Relaxed structures: MgYCuP2

In MgYCuP2, a fraction x of the P atoms was replaced by As. Every composition used one cell of 10 atoms with 4 of these sites, and the atoms and the lattice relaxed.

MgYCuP2 (Cm), relaxed in r2SCAN (our DFT code):
{"group": "Cm", "cell": {"a": 6.967, "b": 4.024, "c": 6.745, "beta": 90.0}, "sites": [["Cu", "2a", 0.3333, 0, 0.6757], ["Mg", "2a", 0.1667, 0.5, 0.4004], ["P", "2a", 0.1666, 0.5, 0.7679], ["P", "2a", 0.3333, 0, 0.2587], ["Y", "2a", 0.0001, 0, 0.0007]]}

MgYCuP2 (Cm), relaxed in PBEsol (our DFT code):
{"group": "Cm", "cell": {"a": 6.913, "b": 3.994, "c": 6.655, "beta": 90.0}, "sites": [["Cu", "2a", 0.3333, 0, 0.3257], ["Mg", "2a", 0.1667, 0.5, 0.6], ["P", "2a", 0.1666, 0.5, 0.2296], ["P", "2a", 0.3332, 0, 0.7422], ["Y", "2a", 0.0001, 0, 0.9991]]}

MgYCuP2 (Cm), relaxed in LDA (VASP):
{"group": "Cm", "cell": {"a": 6.866, "b": 3.967, "c": 6.58, "beta": 90.0}, "sites": [["Cu", "2a", 0.3333, 0, 0.3287], ["Mg", "2a", 0.1667, 0.5, 0.5999], ["P", "2a", 0.1666, 0.5, 0.2289], ["P", "2a", 0.3332, 0, 0.7402], ["Y", "2a", 0.0001, 0, 0.9989]]}

MgYCuP2 (Cm), relaxed in r2SCAN+D3(BJ)-ATM (our DFT code):
{"group": "Cm", "cell": {"a": 6.942, "b": 4.01, "c": 6.691, "beta": 90.0}, "sites": [["Cu", "2a", 0.3333, 0, 0.6717], ["Mg", "2a", 0.1667, 0.5, 0.4007], ["P", "2a", 0.1666, 0.5, 0.7689], ["P", "2a", 0.3333, 0, 0.261], ["Y", "2a", 0.0001, 0, 0.0011]]}

MgYCuP2 (Cm), relaxed in MS-PBEl (VASP):
{"group": "Cm", "cell": {"a": 6.988, "b": 4.033, "c": 6.794, "beta": 90.01}, "sites": [["Cu", "2a", 0.1667, 0.5, 0.6812], ["Mg", "2a", 0.3333, 0, 0.3998], ["P", "2a", 0.1667, 0.5, 0.2555], ["P", "2a", 0.3334, 0, 0.7668], ["Y", "2a", 0.4999, 0.5, 0]]}

MgYCuP2 (started in Cm), relaxed in HSE12+SOC (our DFT code):
{"group": "P3m1", "cell": {"a": 4.038, "c": 6.716}, "sites": [["Cu", "1a", 0, 0, 0.3286], ["Mg", "1c", "2/3", "1/3", 0.5989], ["P", "1a", 0, 0, 0.7418], ["P", "1c", "2/3", "1/3", 0.2283], ["Y", "1b", "1/3", "2/3", 0.999]]}

MgYCuP2 (Cm), relaxed in HSE06 (our DFT code):
{"group": "Cm", "cell": {"a": 6.993, "b": 4.038, "c": 6.72, "beta": 90.0}, "sites": [["Cu", "2a", 0.3333, 0, 0.328], ["Mg", "2a", 0.1667, 0.5, 0.5992], ["P", "2a", 0.1667, 0.5, 0.2286], ["P", "2a", 0.3333, 0, 0.7418], ["Y", "2a", 0.5, 0.5, 0.9991]]}

Mg2Y2Cu2AsP3 (Cm), relaxed in PBEsol (our DFT code):
{"group": "Cm", "cell": {"a": 15.017, "b": 4.034, "c": 6.992, "beta": 117.65}, "sites": [["As", "2a", 0.3867, 0, 0.7204], ["Cu", "2a", 0.3301, 0.5, 0.4852], ["Cu", "2a", 0.3358, 0, 0.0136], ["Mg", "2a", 0.1978, 0, 0.534], ["Mg", "2a", 0.2001, 0.5, 0.0298], ["P", "2a", 0.1294, 0, 0.7974], ["P", "2a", 0.1324, 0.5, 0.2977], ["P", "2a", 0.3865, 0.5, 0.2201], ["Y", "2a", 0.0016, 0.5, 0.4982], ["Y", "2a", 0.0031, 0, 0.0071]]}

Mg2Y2Cu2AsP3 (Cm), relaxed in r2SCAN+D3(BJ)-ATM (our DFT code):
{"group": "Cm", "cell": {"a": 15.104, "b": 4.049, "c": 7.018, "beta": 117.61}, "sites": [["As", "2a", 0.3861, 0, 0.7197], ["Cu", "2a", 0.3292, 0.5, 0.484], ["Cu", "2a", 0.3339, 0, 0.0121], ["Mg", "2a", 0.1986, 0, 0.5343], ["Mg", "2a", 0.2005, 0.5, 0.0309], ["P", "2a", 0.1313, 0, 0.799], ["P", "2a", 0.1334, 0.5, 0.299], ["P", "2a", 0.3858, 0.5, 0.2192], ["Y", "2a", 0.0017, 0.5, 0.4985], ["Y", "2a", 0.003, 0, 0.0066]]}

Mg2Y2Cu2AsP3 (Cm), relaxed in HSE06 (our DFT code):
{"group": "Cm", "cell": {"a": 15.201, "b": 4.076, "c": 7.064, "beta": 117.64}, "sites": [["As", "2a", 0.3868, 0, 0.7205], ["Cu", "2a", 0.3303, 0.5, 0.4863], ["Cu", "2a", 0.3342, 0, 0.0112], ["Mg", "2a", 0.1983, 0, 0.534], ["Mg", "2a", 0.2008, 0.5, 0.0313], ["P", "2a", 0.1298, 0, 0.7975], ["P", "2a", 0.1315, 0.5, 0.297], ["P", "2a", 0.3871, 0.5, 0.2203], ["Y", "2a", 0.0016, 0.5, 0.4986], ["Y", "2a", 0.003, 0, 0.0066]]}

MgYCuAsP (Cm), relaxed in PBEsol (our DFT code):
{"group": "Cm", "cell": {"a": 15.275, "b": 4.045, "c": 7.02, "beta": 117.25}, "sites": [["As", "2a", 0.1318, 0.5, 0.2959], ["As", "2a", 0.3845, 0, 0.7182], ["Cu", "2a", 0.3328, 0.5, 0.4867], ["Cu", "2a", 0.3474, 0, 0.0251], ["Mg", "2a", 0.1985, 0, 0.5462], ["Mg", "2a", 0.2012, 0.5, 0.02], ["P", "2a", 0.1212, 0, 0.7908], ["P", "2a", 0.3851, 0.5, 0.2185], ["Y", "2a", 0.0015, 0, 0.0026], ["Y", "2a", 0.4994, 0, 0.4994]]}

MgYCuAsP (Cm), relaxed in LDA (VASP):
{"group": "Cm", "cell": {"a": 15.098, "b": 4.019, "c": 6.97, "beta": 117.42}, "sites": [["As", "2a", 0.1323, 0.5, 0.2965], ["As", "2a", 0.3851, 0, 0.7187], ["Cu", "2a", 0.3327, 0.5, 0.487], ["Cu", "2a", 0.3435, 0, 0.0212], ["Mg", "2a", 0.1986, 0, 0.5451], ["Mg", "2a", 0.2012, 0.5, 0.0214], ["P", "2a", 0.1235, 0, 0.793], ["P", "2a", 0.3855, 0.5, 0.2188], ["Y", "2a", 0.0013, 0, 0.0027], ["Y", "2a", 0.4997, 0, 0.499]]}

MgYCuAsP (Cm), relaxed in r2SCAN+D3(BJ)-ATM (our DFT code):
{"group": "Cm", "cell": {"a": 15.311, "b": 4.066, "c": 7.05, "beta": 117.34}, "sites": [["As", "2a", 0.1324, 0.5, 0.2972], ["As", "2a", 0.3844, 0, 0.7183], ["Cu", "2a", 0.3327, 0.5, 0.4862], ["Cu", "2a", 0.3423, 0, 0.0208], ["Mg", "2a", 0.1992, 0, 0.544], ["Mg", "2a", 0.2013, 0.5, 0.0232], ["P", "2a", 0.1256, 0, 0.7945], ["P", "2a", 0.3846, 0.5, 0.2176], ["Y", "2a", 0.0013, 0, 0.0022], ["Y", "2a", 0.4997, 0, 0.4994]]}

MgYCuAsP (Cm), relaxed in MS-PBEl (VASP):
{"group": "Cm", "cell": {"a": 15.489, "b": 4.091, "c": 7.097, "beta": 117.1}, "sites": [["As", "2a", 0.1318, 0.5, 0.2955], ["As", "2a", 0.3831, 0, 0.7173], ["Cu", "2a", 0.3326, 0.5, 0.4899], ["Cu", "2a", 0.3506, 0, 0.0276], ["Mg", "2a", 0.1982, 0, 0.5447], ["Mg", "2a", 0.2013, 0.5, 0.0195], ["P", "2a", 0.1217, 0, 0.7902], ["P", "2a", 0.3839, 0.5, 0.2179], ["Y", "2a", 0.0013, 0, 0.0012], ["Y", "2a", 0.4987, 0, 0.4995]]}

MgYCuAsP (Cm), relaxed in HSE12+SOC (our DFT code):
{"group": "Cm", "cell": {"a": 15.385, "b": 4.096, "c": 7.103, "beta": 117.42}, "sites": [["As", "2a", 0.1308, 0.5, 0.2955], ["As", "2a", 0.3853, 0, 0.7194], ["Cu", "2a", 0.3324, 0.5, 0.4877], ["Cu", "2a", 0.3421, 0, 0.0195], ["Mg", "2a", 0.1991, 0, 0.5436], ["Mg", "2a", 0.2017, 0.5, 0.0235], ["P", "2a", 0.1248, 0, 0.7934], ["P", "2a", 0.3862, 0.5, 0.2191], ["Y", "2a", 0.0013, 0, 0.0019], ["Y", "2a", 0.4997, 0, 0.4998]]}

MgYCuAsP (Cm), relaxed in HSE06 (our DFT code):
{"group": "Cm", "cell": {"a": 15.395, "b": 4.096, "c": 7.103, "beta": 117.39}, "sites": [["As", "2a", 0.131, 0.5, 0.2956], ["As", "2a", 0.3852, 0, 0.7192], ["Cu", "2a", 0.3326, 0.5, 0.4875], ["Cu", "2a", 0.3428, 0, 0.0204], ["Mg", "2a", 0.1989, 0, 0.5438], ["Mg", "2a", 0.2016, 0.5, 0.023], ["P", "2a", 0.1244, 0, 0.7931], ["P", "2a", 0.386, 0.5, 0.219], ["Y", "2a", 0.0013, 0, 0.0019], ["Y", "2a", 0.4996, 0, 0.4998]]}

Mg2Y2Cu2As3P (Cm), relaxed in PBEsol (our DFT code):
{"group": "Cm", "cell": {"a": 15.206, "b": 4.103, "c": 7.102, "beta": 117.82}, "sites": [["As", "2a", 0.132, 0.5, 0.2979], ["As", "2a", 0.3875, 0, 0.7214], ["As", "2a", 0.3876, 0.5, 0.2205], ["Cu", "2a", 0.3309, 0, 0.9985], ["Cu", "2a", 0.3328, 0.5, 0.499], ["Mg", "2a", 0.1989, 0.5, 0.0246], ["Mg", "2a", 0.1993, 0, 0.5402], ["P", "2a", 0.1296, 0, 0.7972], ["Y", "2a", 0.0022, 0.5, 0.5042], ["Y", "2a", 0.0024, 0, 0]]}

Mg2Y2Cu2As3P (Cm), relaxed in r2SCAN+D3(BJ)-ATM (our DFT code):
{"group": "Cm", "cell": {"a": 15.287, "b": 4.115, "c": 7.124, "beta": 117.76}, "sites": [["As", "2a", 0.133, 0.5, 0.2991], ["As", "2a", 0.387, 0, 0.721], ["As", "2a", 0.387, 0.5, 0.2197], ["Cu", "2a", 0.3279, 0, 0.9956], ["Cu", "2a", 0.332, 0.5, 0.498], ["Mg", "2a", 0.1996, 0.5, 0.0265], ["Mg", "2a", 0.2002, 0, 0.5399], ["P", "2a", 0.1319, 0, 0.7993], ["Y", "2a", 0.0024, 0.5, 0.504], ["Y", "2a", 0.0025, 0, 0.0004]]}

Mg2Y2Cu2As3P (Cm), relaxed in HSE06 (our DFT code):
{"group": "Cm", "cell": {"a": 15.403, "b": 4.142, "c": 7.173, "beta": 117.74}, "sites": [["As", "2a", 0.1317, 0.5, 0.2977], ["As", "2a", 0.3877, 0, 0.7215], ["As", "2a", 0.3877, 0.5, 0.2206], ["Cu", "2a", 0.3314, 0.5, 0.4974], ["Cu", "2a", 0.3314, 0, 0.999], ["Mg", "2a", 0.1995, 0.5, 0.0253], ["Mg", "2a", 0.2, 0, 0.5409], ["P", "2a", 0.1293, 0, 0.7965], ["Y", "2a", 0.0022, 0.5, 0.5043], ["Y", "2a", 0.0025, 0, 0.0003]]}

MgYCuAs2 (Cm), relaxed in r2SCAN (our DFT code):
{"group": "Cm", "cell": {"a": 7.194, "b": 4.156, "c": 6.878, "beta": 90.0}, "sites": [["As", "2a", 0.1666, 0.5, 0.2281], ["As", "2a", 0.3333, 0, 0.7401], ["Cu", "2a", 0.3333, 0, 0.3305], ["Mg", "2a", 0.1667, 0.5, 0.5986], ["Y", "2a", 0.0001, 0, 0.9993]]}

MgYCuAs2 (Cm), relaxed in PBEsol (our DFT code):
{"group": "Cm", "cell": {"a": 7.142, "b": 4.127, "c": 6.795, "beta": 90.01}, "sites": [["As", "2a", 0.1666, 0.5, 0.2258], ["As", "2a", 0.3333, 0, 0.742], ["Cu", "2a", 0.3333, 0, 0.3302], ["Mg", "2a", 0.1667, 0.5, 0.5993], ["Y", "2a", 0.0001, 0, 0.9993]]}

MgYCuAs2 (Cm), relaxed in r2SCAN+D3(BJ)-ATM (our DFT code):
{"group": "Cm", "cell": {"a": 7.164, "b": 4.139, "c": 6.833, "beta": 90.0}, "sites": [["As", "2a", 0.1666, 0.5, 0.2273], ["As", "2a", 0.3333, 0, 0.7389], ["Cu", "2a", 0.3333, 0, 0.3332], ["Mg", "2a", 0.1667, 0.5, 0.5983], ["Y", "2a", 0.0001, 0, 0.9988]]}

MgYCuAs2 (Cm), relaxed in HSE12+SOC (our DFT code):
{"group": "Cm", "cell": {"a": 7.22, "b": 4.169, "c": 6.872, "beta": 90.01}, "sites": [["As", "2a", 0.1667, 0.5, 0.2251], ["As", "2a", 0.3334, 0, 0.7416], ["Cu", "2a", 0.3333, 0, 0.3331], ["Mg", "2a", 0.1667, 0.5, 0.598], ["Y", "2a", 0.5, 0.5, 0.9987]]}

MgYCuAs2 (Cm), relaxed in HSE06 (our DFT code):
{"group": "Cm", "cell": {"a": 7.221, "b": 4.17, "c": 6.874, "beta": 90.01}, "sites": [["As", "2a", 0.1667, 0.5, 0.2253], ["As", "2a", 0.3334, 0, 0.7416], ["Cu", "2a", 0.3333, 0, 0.3326], ["Mg", "2a", 0.1667, 0.5, 0.5983], ["Y", "2a", 0.5, 0.5, 0.9988]]}
